Relaxed structures from a DFT study of a regular O atom near the interface of amorphous HfO2 on amorphous In3GaZn2O8

They can include metastable forms and reference structures, such as a clean host or a free molecule. Learned potentials proposed many of the starting structures, and made any amorphous part.

A reaction's end (Ga10HHf40In30O160Zn20, charge +1), relaxed in r2SCAN:
261
Lattice="11 0 0 0 11 0 0 0 26.6804" pbc="T T T"
O 4.334 5.714 0.336
In 1.72 9.24 0.277
O 5.055 10.986 0.529
Ga 0.837 4.065 0.748
O 3.466 8.239 0.739
O 10.51 5.378 0.915
In 9.622 1.817 0.956
Zn 5.047 1.862 1.068
O 0.399 7.769 1.136
O 6.979 5.285 1.439
Zn 6.903 7.385 1.435
O 7.423 9.62 1.481
O 8.853 7.321 1.6
In 9.623 9.371 1.804
O 0.562 2.603 1.917
O 0.71 10.186 1.933
In 1.858 0.939 2.028
O 1.93 5.016 2.016
In 4.848 9.486 1.974
In 3.652 6.476 2.117
Zn 7.216 0.398 2.24
In 8.868 5.247 2.326
O 3.549 2.156 2.398
Ga 0.727 6.437 2.41
O 9.232 0.388 2.486
O 6.382 2.245 2.526
Zn 5.907 4.098 2.47
O 9.115 3.183 2.758
O 5.377 7.587 2.772
O 3.133 10.399 2.972
Zn 3.009 3.768 3.328
O 2.114 7.303 3.314
O 4.578 4.997 3.493
O 5.807 10.684 3.539
O 10.511 5.871 3.672
In 1.564 9.216 3.749
Zn 4.298 0.877 3.78
O 10.283 9.071 3.905
Zn 7.735 2.39 3.954
In 10.961 3.417 3.961
O 0.69 1.292 4.229
O 7.888 5.621 4.225
In 9.969 0.118 4.518
In 5.771 6.566 4.662
In 9.243 7.359 4.67
O 1.841 3.845 4.86
O 7.283 8.074 4.91
O 8.027 0.671 4.956
In 6.657 9.935 5.329
O 3.532 1.415 5.415
O 9.782 3.66 5.648
O 7.05 3.075 5.657
O 3.866 6.889 5.742
Ga 8.074 4.639 5.831
O 1.873 9.172 5.816
In 1.558 1.396 6.17
In 2.611 5.25 6.215
O 6.301 5.467 6.345
O 4.745 9.73 6.332
O 10.726 0.107 6.516
O 9.888 7.99 6.54
Ga 3.409 8.448 6.583
Ga 4.251 0.455 6.816
Zn 5.482 3.574 6.83
In 7.638 1.431 6.954
Zn 0.31 9.223 6.955
O 7.469 10.359 7.22
O 5.571 1.566 7.402
O 8.788 5.373 7.416
O 0.987 5.584 7.423
O 3.804 4.188 7.491
In 10.533 4.034 7.664
O 2.711 0.42 7.795
O 0.845 2.357 7.916
Ga 9.11 7.123 7.915
O 9.068 2.334 8.101
Zn 6.473 6.033 8.14
O 2.997 8.131 8.409
In 10.349 0.609 8.556
O 6.365 4.048 8.774
O 7.526 7.604 8.752
O 0.537 9.763 8.862
Zn 1.348 6.672 8.974
In 7.044 9.729 9.122
O 10.353 7.05 9.272
Zn 5.41 1.304 9.396
Zn 2.099 2.098 9.365
In 2.637 10.02 9.395
In 4.365 4.458 9.528
O 4.88 10.39 9.608
O 7.271 1.127 9.72
O 9.098 10.04 9.743
In 8.024 3.348 9.763
O 10.034 4.278 9.796
O 5.352 6.395 9.75
O 3.999 2.46 9.861
O 2.687 5.65 10.138
Ga 10.53 8.801 10.267
O 10.461 1.242 10.512
In 3.732 7.432 10.463
O 2.307 0.55 10.723
O 1.295 7.857 10.69
Ga 9.776 5.942 10.783
In 6.993 7.095 11.053
O 6.561 9.111 11.138
O 1.652 3.058 11.151
O 7.991 5.285 11.172
In 8.575 0.574 11.261
O 9.163 7.695 11.369
In 10.619 3.075 11.613
O 3.458 9.116 11.603
Ga 5.069 10.138 11.581
O 8.503 2.704 11.758
Zn 0.779 0.42 11.865
In 3.579 2.006 11.899
In 2.05 4.899 12.036
O 4.05 4.126 12.059
O 10.913 9.681 12.057
O 5.391 0.892 12.239
O 10.877 5.298 12.165
O 5.33 6.808 12.502
In 1.491 8.344 12.712
Zn 8.1 4.242 12.902
O 8.081 10.672 13.024
O 10.782 1.511 13.165
Ga 5.042 5.136 13.19
In 9.221 8.811 13.15
O 2.533 1.128 13.489
O 2.293 6.478 13.477
O 6.417 4.082 13.739
O 5.145 9.88 13.688
O 1.202 3.938 13.906
O 10.832 7.628 13.949
Zn 5.841 8.047 13.948
O 7.719 7.746 14.058
Hf 6.393 0.394 14.216
Zn 3.425 10.731 14.338
O 9.265 4.641 14.383
Hf 0.057 5.664 14.37
Zn 9.808 0.665 14.722
Hf 1.137 2.118 14.687
O 2.472 8.804 14.669
H 3.448 8.823 14.884
O 4.35 5.213 14.97
O 5.193 1.889 15.058
O 8.095 0.371 15.406
Hf 3.111 6.725 15.397
O 0.493 10.857 15.363
Zn 8.294 6.731 15.541
O 4.791 7.974 15.621
O 10.405 2.403 15.691
Hf 5.873 3.841 15.723
O 1.497 5.708 15.967
O 2.443 2.401 16.221
O 10.022 5.997 16.245
O 5.853 10.755 16.176
O 7.525 2.765 16.322
O 6.981 5.42 16.333
O 3.108 10.751 16.277
Hf 9.259 3.905 16.405
Hf 1.356 9.731 16.727
Hf 4.355 1.224 16.874
O 7.605 7.924 17.037
O 2.428 7.789 17.243
Hf 5.773 8.915 17.174
Hf 7.791 0.893 17.326
O 4.735 3.365 17.309
O 10.777 8.302 17.4
O 0.069 4.083 17.623
Hf 0.62 6.436 17.71
O 9.471 10.672 17.677
Hf 1.948 3.305 17.919
O 8.595 4.632 18.198
O 5.943 1.257 18.331
O 9.189 2.045 18.309
Hf 7.061 6.007 18.321
Hf 9.005 8.797 18.345
O 5.258 7.361 18.38
O 4.469 9.883 18.503
O 7.196 9.999 18.51
O 1.274 10.666 18.486
O 3.344 1.904 18.677
O 2.162 5.145 18.747
O 0.859 2.111 19.14
Hf 10.445 0.549 19.271
O 5.949 4.827 19.331
Hf 5.235 3.003 19.448
Hf 3.599 8.131 19.396
Hf 10.001 3.656 19.451
O 10.654 5.868 19.514
O 8.311 7.17 19.484
O 1.478 7.699 19.733
O 9.986 9.465 20.011
Hf 5.881 10.678 20.03
Hf 2.485 0.673 20.097
O 6.81 2.446 20.518
O 4.5 1.016 20.723
O 9.797 1.927 20.746
O 8.675 4.505 20.729
Hf 1.506 5.755 20.662
O 3.61 6.559 20.665
O 2.699 9.699 20.735
O 5.056 9.005 20.891
O 0.621 0.168 21.021
O 0.454 3.98 21.046
O 4.276 3.676 21.143
Hf 9.273 6.342 21.149
Hf 0.689 9.059 21.202
O 7.307 10.635 21.382
O 2.286 1.916 21.722
O 0.088 6.97 21.887
Hf 7.482 3.471 22.018
Hf 0.303 2.131 22.104
O 8.016 7.608 22.099
Hf 4.388 5.475 22.225
O 6.4 5.188 22.397
O 2.246 5.618 22.548
Hf 3.893 9.117 22.599
Hf 4.144 2.131 22.655
Hf 8.196 9.522 22.676
O 1.952 8.548 22.826
O 10.211 9.39 22.806
O 4.191 0.012 23.118
O 8.847 5.351 23.09
O 6.18 2.342 23.267
O 8.888 2.598 23.302
O 4.792 7.354 23.278
O 4.024 4.033 23.626
O 0.596 0.658 23.739
O 0.434 3.237 23.827
Hf 7.251 6.575 23.813
Hf 1.344 6.852 23.84
O 7.265 8.636 24.274
O 8.604 10.909 24.271
O 3.208 1.816 24.562
Hf 9.721 4.187 24.555
Hf 7.508 1.694 24.704
Hf 10.499 10.232 24.704
O 6.123 0.171 24.938
O 10.922 5.893 24.911
O 3.731 9.179 24.865
O 5.747 5.775 25.005
O 2.796 6.284 25.061
Hf 4.117 0.099 25.27
Hf 1.173 1.872 25.285
O 0.58 8.486 25.251
O 8.047 3.494 25.52
O 8.395 6.254 25.506
Hf 3.861 4.29 25.598
Hf 4.476 7.362 25.602
Hf 7.276 9.867 26.085
O 10.837 0.544 26.219
O 10.6 3.105 26.204
O 9.285 9.13 26.226
O 5.303 3.117 26.333
O 2.171 3.491 26.291
Zn 6.756 4.677 26.313
Hf 10.027 7.098 26.359
O 2.378 0.295 26.52
O 6.033 8.27 26.566
O 7.912 0.943 26.67

A reaction's end (Ga10HHf40In30O160Zn20, charge +1), relaxed in HSE06:
261
Lattice="11 0 0 0 11 0 0 0 26.6804" pbc="T T T"
O 4.338 5.778 0.322
In 1.715 9.244 0.275
O 5.045 0.016 0.53
Ga 0.833 4.071 0.749
O 3.48 8.288 0.716
O 10.507 5.389 0.909
In 9.642 1.818 0.957
Zn 5.065 1.88 1.095
O 0.408 7.78 1.114
O 7.025 5.311 1.43
Zn 6.906 7.404 1.427
O 7.434 9.661 1.47
O 8.862 7.355 1.571
In 9.624 9.394 1.799
O 0.599 2.586 1.909
O 0.71 10.202 1.92
In 1.897 0.936 1.954
O 1.939 5.057 1.968
In 4.843 9.52 1.971
In 3.663 6.521 2.103
Zn 7.218 0.402 2.299
In 8.896 5.271 2.342
O 3.559 2.15 2.428
Zn 5.939 4.127 2.446
Ga 0.736 6.458 2.398
O 9.239 0.405 2.484
O 6.438 2.276 2.51
O 9.17 3.21 2.769
O 5.376 7.628 2.761
O 3.112 10.405 2.952
Zn 3.021 3.814 3.271
O 2.124 7.35 3.267
O 4.602 5.036 3.445
O 5.772 10.701 3.558
O 10.5 5.962 3.653
In 1.548 9.236 3.739
Zn 4.225 0.858 3.837
O 10.27 9.098 3.899
Zn 7.769 2.423 3.959
In 10.994 3.373 3.993
O 7.902 5.635 4.231
O 0.653 1.301 4.31
In 9.947 0.121 4.527
In 5.758 6.581 4.657
In 9.23 7.388 4.665
O 1.85 3.964 4.772
O 8.013 0.669 4.945
O 7.268 8.093 4.883
In 6.625 9.934 5.332
O 3.466 1.326 5.493
O 9.805 3.689 5.646
O 7.073 3.085 5.667
O 3.839 6.889 5.728
Ga 8.091 4.65 5.834
O 1.855 9.203 5.8
In 2.597 5.244 6.218
In 1.522 1.208 6.25
O 6.308 5.482 6.323
O 4.732 9.703 6.352
O 10.674 0.04 6.538
O 9.887 7.932 6.545
Ga 3.374 8.438 6.592
Zn 5.499 3.581 6.842
Ga 4.244 0.41 6.896
In 7.62 1.429 6.946
Zn 0.297 9.177 6.976
O 7.437 10.367 7.208
O 5.56 1.566 7.396
O 8.789 5.324 7.443
O 3.817 4.209 7.48
O 1.01 5.521 7.472
In 10.551 3.984 7.668
O 2.716 0.325 7.89
O 0.84 2.281 7.934
Ga 9.135 7.059 7.93
O 9.07 2.301 8.075
Zn 6.437 6.02 8.13
O 2.929 8.093 8.391
In 10.303 0.574 8.57
O 7.534 7.568 8.733
O 6.347 4.049 8.787
O 0.5 9.746 8.883
Zn 1.414 6.692 8.983
In 7.032 9.677 9.089
O 10.391 7.021 9.28
Zn 5.413 1.327 9.409
Zn 2.103 2.007 9.393
In 4.329 4.438 9.51
In 2.617 9.897 9.492
O 4.977 10.396 9.575
O 7.28 1.225 9.734
O 5.306 6.384 9.737
O 9.049 10.04 9.733
In 8.021 3.341 9.751
O 10.024 4.239 9.789
O 3.982 2.453 9.912
O 2.68 5.63 10.213
Ga 10.499 8.785 10.266
O 10.421 1.211 10.517
In 3.754 7.322 10.72
O 1.303 7.932 10.747
O 2.298 0.489 10.767
Ga 9.784 5.906 10.776
In 6.977 7.05 10.979
O 7.99 5.272 11.149
O 6.606 9.065 11.133
O 1.637 2.985 11.195
In 8.526 0.581 11.251
O 9.142 7.66 11.319
O 3.522 9.153 11.526
Ga 5.131 10.13 11.537
In 10.607 3.042 11.598
Zn 0.723 0.367 11.834
O 8.514 2.708 11.774
In 3.55 1.927 11.957
O 4.007 4.052 12.141
In 2.033 4.821 12.084
O 10.793 9.667 12.069
O 5.411 0.881 12.224
O 10.868 5.243 12.161
O 5.238 6.797 12.437
In 1.295 8.301 12.8
Zn 8.096 4.249 12.897
O 8.047 10.692 13.02
In 9.084 8.785 13.076
O 10.82 1.494 13.161
Ga 4.956 5.147 13.214
O 2.244 6.481 13.43
O 2.652 0.991 13.633
O 5.175 9.848 13.642
O 6.414 4.202 13.742
O 1.217 3.897 13.941
O 10.636 7.545 13.925
Zn 5.794 8.016 13.915
O 7.659 7.71 14.045
Hf 6.345 0.403 14.191
Zn 3.355 10.314 14.316
O 9.262 4.629 14.398
Hf 0.067 5.626 14.372
Zn 9.763 0.741 14.7
Hf 1.176 2.036 14.675
O 2.2 8.787 14.691
O 5.254 1.984 15.035
O 4.343 5.344 14.978
O 8.053 0.409 15.399
Hf 3.08 6.967 15.371
O 0.478 10.947 15.393
Zn 8.338 6.735 15.512
O 4.847 7.997 15.642
O 10.438 2.423 15.687
Hf 5.879 3.962 15.698
O 1.516 5.813 15.941
O 5.759 10.778 16.142
O 2.479 2.361 16.23
O 7.518 2.819 16.336
O 10.039 5.969 16.253
Hf 9.276 3.901 16.406
O 7.011 5.47 16.357
O 3.092 10.686 16.429
Hf 1.167 9.677 16.701
Hf 4.392 1.379 16.798
O 7.664 7.936 17.034
Hf 5.845 8.897 17.14
H 3.594 10.169 17.122
Hf 7.798 0.95 17.31
O 4.741 3.409 17.28
O 2.433 7.858 17.275
O 10.742 8.281 17.389
O 0.097 4.105 17.624
Hf 0.62 6.398 17.695
O 9.482 10.683 17.659
Hf 1.962 3.316 17.905
O 8.623 4.646 18.206
O 5.938 1.294 18.288
O 9.219 2.063 18.284
Hf 7.096 6.017 18.337
O 5.313 7.394 18.384
Hf 8.992 8.827 18.368
O 4.447 9.86 18.425
O 7.2 10.037 18.482
O 1.246 10.654 18.464
O 3.37 1.952 18.671
O 2.164 5.157 18.732
O 0.89 2.115 19.123
Hf 10.462 0.562 19.253
O 5.963 4.833 19.313
Hf 5.245 3.02 19.449
Hf 3.6 8.123 19.372
Hf 10.016 3.675 19.454
O 10.665 5.868 19.526
O 8.334 7.194 19.498
O 1.484 7.703 19.741
O 9.994 9.501 20.008
Hf 5.878 10.688 20.008
Hf 2.486 0.698 20.069
O 6.815 2.452 20.511
O 3.619 6.554 20.647
O 4.503 1.019 20.694
O 9.824 1.943 20.726
O 8.684 4.513 20.729
Hf 1.518 5.771 20.659
O 2.704 9.715 20.701
O 5.045 9.028 20.843
O 0.64 0.188 21.001
O 0.473 3.988 21.037
O 4.308 3.687 21.154
Hf 9.291 6.346 21.159
Hf 0.704 9.078 21.188
O 7.295 10.622 21.352
O 2.302 1.926 21.703
O 0.104 6.983 21.887
Hf 7.475 3.492 22.013
Hf 0.32 2.145 22.091
O 8.039 7.621 22.098
Hf 4.391 5.495 22.236
O 6.407 5.213 22.396
O 2.257 5.643 22.543
Hf 3.901 9.14 22.577
Hf 4.153 2.144 22.654
Hf 8.208 9.537 22.66
O 1.966 8.571 22.804
O 10.222 9.406 22.793
O 4.217 0.03 23.105
O 8.855 5.366 23.076
O 4.803 7.384 23.245
O 6.189 2.354 23.258
O 8.886 2.625 23.285
O 4.034 4.044 23.634
O 0.599 0.679 23.722
O 0.424 3.248 23.819
Hf 7.264 6.595 23.805
Hf 1.35 6.88 23.833
O 8.618 10.922 24.24
O 7.288 8.656 24.258
O 3.208 1.813 24.55
Hf 9.718 4.214 24.556
Hf 7.534 1.706 24.685
Hf 10.512 10.25 24.69
O 3.748 9.202 24.831
O 6.138 0.196 24.945
O 10.935 5.916 24.904
O 5.753 5.814 24.995
O 2.816 6.316 25.039
O 0.598 8.513 25.237
Hf 4.13 0.112 25.263
Hf 1.173 1.898 25.266
O 8.035 3.515 25.487
O 8.417 6.253 25.481
Hf 3.851 4.343 25.603
Hf 4.492 7.404 25.595
Hf 7.303 9.896 26.079
O 10.854 0.566 26.196
O 10.594 3.118 26.206
O 9.305 9.153 26.213
O 2.163 3.515 26.271
Zn 6.757 4.697 26.306
O 5.267 3.19 26.395
Hf 10.029 7.113 26.362
O 2.384 0.294 26.51
O 6.055 8.303 26.548
O 7.958 0.963 26.63

A reaction's end (Ga10HHf40In30O160Zn20, charge +1), relaxed in HSE06:
261
Lattice="11 0 0 0 11 0 0 0 26.6804" pbc="T T T"
O 4.354 5.803 0.331
In 1.733 9.271 0.297
O 5.055 0.06 0.579
O 3.491 8.306 0.742
Ga 0.827 4.099 0.781
O 10.515 5.417 0.929
In 9.64 1.844 0.972
Zn 5.046 1.923 1.137
O 0.433 7.793 1.14
O 7.031 5.34 1.432
Zn 6.919 7.436 1.441
O 7.447 9.674 1.475
O 8.876 7.376 1.593
In 9.627 9.416 1.811
O 0.598 2.618 1.94
O 0.71 10.214 1.942
In 1.881 0.956 2.001
O 1.949 5.079 1.994
In 4.843 9.535 1.988
In 3.671 6.541 2.114
Zn 7.211 0.433 2.254
In 8.899 5.284 2.34
Ga 0.746 6.474 2.426
O 9.239 0.425 2.494
O 3.549 2.168 2.459
O 6.437 2.3 2.526
Zn 5.956 4.154 2.453
O 9.163 3.223 2.77
O 5.385 7.643 2.777
O 3.114 10.418 2.974
Zn 3.023 3.838 3.289
O 2.135 7.359 3.298
O 4.609 5.048 3.45
O 5.783 10.723 3.554
O 10.505 5.954 3.669
In 1.551 9.245 3.748
Zn 4.236 0.871 3.847
O 10.273 9.102 3.912
Zn 7.774 2.417 3.963
In 10.992 3.386 3.995
O 7.899 5.627 4.232
O 0.665 1.298 4.299
In 9.949 0.13 4.521
In 5.765 6.574 4.664
In 9.228 7.386 4.656
O 1.849 3.951 4.792
O 7.272 8.086 4.887
O 8.018 0.67 4.95
In 6.634 9.935 5.311
O 3.469 1.329 5.503
O 9.789 3.659 5.643
O 7.058 3.071 5.669
O 3.843 6.864 5.732
Ga 8.078 4.636 5.83
O 1.863 9.187 5.811
In 1.522 1.21 6.24
In 2.603 5.225 6.235
O 6.306 5.468 6.329
O 4.738 9.695 6.329
O 10.679 0.034 6.525
O 9.886 7.905 6.542
Ga 3.394 8.424 6.569
Zn 5.49 3.56 6.834
Ga 4.24 0.391 6.891
In 7.609 1.413 6.942
Zn 0.282 9.165 6.944
O 7.431 10.35 7.196
O 5.555 1.541 7.401
O 8.782 5.296 7.442
O 0.979 5.494 7.449
O 3.817 4.183 7.493
In 10.527 3.947 7.666
O 2.709 0.3 7.886
O 0.832 2.258 7.93
Ga 9.119 7.032 7.914
O 9.059 2.277 8.071
Zn 6.453 5.969 8.149
O 3.001 8.071 8.382
In 10.291 0.566 8.555
O 7.526 7.535 8.721
O 6.35 4.004 8.786
O 0.466 9.71 8.856
Zn 1.352 6.6 8.978
In 7.008 9.611 9.059
O 10.361 7.008 9.293
Zn 5.422 1.262 9.404
Zn 2.097 1.954 9.385
In 4.351 4.364 9.531
In 2.581 9.864 9.465
O 5.002 10.334 9.576
O 9.007 10.029 9.682
O 7.28 1.217 9.759
In 8.011 3.296 9.774
O 9.997 4.205 9.79
O 5.333 6.321 9.765
O 3.979 2.376 9.901
O 2.672 5.543 10.154
Ga 10.381 8.783 10.182
O 10.409 1.16 10.515
In 3.706 7.321 10.484
O 1.456 7.906 10.605
O 2.3 0.407 10.77
Ga 9.723 5.848 10.777
In 6.931 7.012 11.074
O 1.619 2.91 11.152
O 7.945 5.217 11.188
O 6.695 9.06 11.153
In 8.513 0.537 11.267
O 9.113 7.605 11.326
O 3.667 9.041 11.539
In 10.605 2.978 11.639
Ga 5.204 10.087 11.561
Zn 0.72 0.294 11.83
O 8.521 2.662 11.792
In 3.568 1.865 11.941
O 10.771 9.571 11.947
In 2.044 4.726 12.022
O 4.037 4.006 12.087
O 10.867 5.224 12.121
O 5.434 0.844 12.24
O 5.279 6.741 12.523
In 1.151 8.103 12.617
Zn 8.057 4.167 12.937
H 3.334 8.7 13.087
In 9.067 8.742 13.085
O 8.129 10.68 13.081
O 10.793 1.379 13.156
Ga 5.001 5.059 13.204
O 2.098 6.322 13.399
O 2.625 1.005 13.587
O 5.248 9.826 13.684
O 6.388 4.06 13.806
O 1.141 3.767 13.856
O 10.654 7.516 13.924
O 2.753 8.679 13.914
Zn 5.8 7.973 14.017
O 7.671 7.658 14.071
Hf 6.343 0.393 14.26
Hf 0.072 5.534 14.325
O 9.284 4.51 14.388
Zn 3.401 10.46 14.452
Zn 9.733 0.598 14.691
Hf 1.134 1.949 14.683
O 4.299 5.247 14.946
O 5.183 1.901 15.13
Hf 3.062 6.852 15.222
O 0.446 10.765 15.335
O 8.025 0.38 15.468
Zn 8.292 6.739 15.594
O 10.393 2.305 15.701
O 4.793 7.901 15.71
Hf 5.802 3.884 15.783
O 1.541 5.63 15.869
O 2.405 2.303 16.241
O 10.036 5.964 16.178
O 5.729 10.722 16.173
O 3.001 10.65 16.344
O 7.488 2.813 16.383
Hf 9.281 3.837 16.395
O 6.916 5.465 16.371
O 2.107 7.894 16.783
Hf 4.271 1.185 16.87
Hf 1.179 9.769 16.865
O 7.604 7.957 17.088
Hf 5.751 8.911 17.192
O 4.589 3.394 17.325
Hf 7.798 0.954 17.368
O 10.673 8.286 17.492
O 0.109 4.101 17.578
Hf 0.585 6.404 17.552
O 9.512 10.725 17.734
Hf 2.01 3.35 17.881
O 8.667 4.711 18.16
O 5.916 1.3 18.318
O 9.208 2.117 18.313
Hf 7.104 6.021 18.339
Hf 8.97 8.856 18.437
O 5.291 7.427 18.493
O 7.201 10.088 18.518
O 4.503 9.926 18.578
O 1.244 10.723 18.617
O 3.33 1.913 18.704
O 2.162 5.221 18.683
O 0.871 2.208 19.159
Hf 10.447 0.635 19.331
O 5.985 4.795 19.276
Hf 10.065 3.741 19.437
Hf 5.21 3.018 19.457
O 10.721 5.953 19.48
O 8.326 7.207 19.528
Hf 3.793 8.241 19.65
O 1.669 7.838 19.777
Hf 5.914 10.804 20.048
O 9.998 9.531 20.08
Hf 2.473 0.765 20.171
O 6.806 2.416 20.509
Hf 1.57 5.855 20.608
O 8.679 4.566 20.689
O 3.702 6.529 20.691
O 4.5 1.087 20.762
O 9.803 2.043 20.761
O 2.747 9.839 20.877
O 5.103 9.097 21.012
O 0.61 0.272 21.083
O 0.461 4.09 21.056
Hf 9.337 6.378 21.147
O 4.344 3.727 21.191
Hf 0.737 9.14 21.227
O 7.355 10.663 21.373
O 2.295 2.021 21.776
O 0.154 7.057 21.846
Hf 7.513 3.491 21.974
Hf 0.304 2.244 22.133
O 8.084 7.64 22.112
Hf 4.424 5.524 22.299
O 6.449 5.226 22.409
O 2.269 5.674 22.529
Hf 4.165 2.204 22.701
Hf 3.897 9.229 22.722
Hf 8.251 9.554 22.669
O 10.26 9.431 22.838
O 1.976 8.61 22.878
O 8.917 5.398 23.066
O 4.218 0.122 23.191
O 6.218 2.392 23.267
O 8.914 2.663 23.294
O 4.788 7.43 23.312
O 4.045 4.08 23.676
O 0.601 0.736 23.763
Hf 7.319 6.606 23.811
Hf 1.372 6.886 23.828
O 0.439 3.315 23.866
O 7.326 8.668 24.27
O 8.636 10.943 24.263
O 3.224 1.892 24.629
Hf 9.717 4.269 24.588
Hf 7.554 1.731 24.689
Hf 10.536 10.284 24.72
O 10.966 5.95 24.929
O 3.771 9.267 24.901
O 6.154 0.227 24.976
O 5.791 5.848 25.002
O 2.831 6.334 25.05
Hf 4.146 0.19 25.335
Hf 1.173 1.939 25.303
O 0.613 8.542 25.276
O 8.037 3.533 25.504
O 8.469 6.24 25.482
Hf 3.837 4.358 25.638
Hf 4.515 7.42 25.603
Hf 7.324 9.912 26.08
O 10.863 0.596 26.236
O 10.59 3.149 26.234
O 9.322 9.173 26.233
O 2.156 3.553 26.318
Zn 6.752 4.711 26.314
O 5.265 3.22 26.433
Hf 10.066 7.146 26.378
O 2.388 0.331 26.557
O 6.068 8.33 26.558
O 7.964 0.984 26.651
